Crystal record: Sc3As2S (P63/mmc)

Sc3As2S was modelled from Sc3As2Te (P63/mmc; itself a constructed crystal) by replacing Te by S.

The geometry is from r2SCAN (VASP, 450 eV cutoff) under symmetry constraints. Values from PBEsol (VASP) and the machine-learned potential PET-OMat-S follow a separate relaxation.

Computing times, on virtual CPUs of a shared Intel Xeon server
Method | k-points | One run
r2SCAN (VASP) | 9×9×2 | 3.2 min on 2 CPUs
PBEsol (VASP) | 9×9×2 | 3.4 min on 1 CPU
SCAN+rVV10 (VASP) | 9×9×2 | 4.3 min on 2 CPUs
PET-OMat-S | n/a | under 1 s on 1 CPU
One run is the wall time to compute the 12-atom cell from scratch, at fixed geometry with those k-points, plus any analysis of its bands, orbitals and charges, which differs between methods.

The formation energy's elemental references include the S8 molecule. The density of states is a broadened average over interpolated bands, and can be 20% or more from the value at the Fermi level itself.

The crystal is hexagonal (P63/mmc). Its primitive cell in extended XYZ format, in Å:
12
Lattice="3.8129 0 0 -1.9065 3.3021 0 0 0 18.9632" pbc="T T T"
Sc 0 0 0
Sc 0 0 9.482
Sc 0 2.201 3.083
Sc 1.906 1.101 15.88
Sc 1.906 1.101 12.565
Sc 0 2.201 6.398
As 0 2.201 11.079
As 1.906 1.101 7.885
As 1.906 1.101 1.597
As 0 2.201 17.366
S 0 0 4.741
S 0 0 14.222

Property | Method and value
Formation energy (eV/atom) | r2SCAN gives −1.782, PBEsol gives −1.600, PET-OMat-S gives −1.534
Volume per atom (Å³) | r2SCAN gives 19.90, PBEsol gives 19.20, PET-OMat-S gives 19.95
Bulk modulus (GPa) | PET-OMat-S gives 86
Density of states within 0.4 eV of E_F (states/eV per atom) | r2SCAN gives 0.33, PBEsol gives 0.33

It has no band gap in r2SCAN, and the states at the Fermi level are mainly Sc d.

At 0 K, PET-OMat-S finds no imaginary vibration in a supercell of 48 atoms.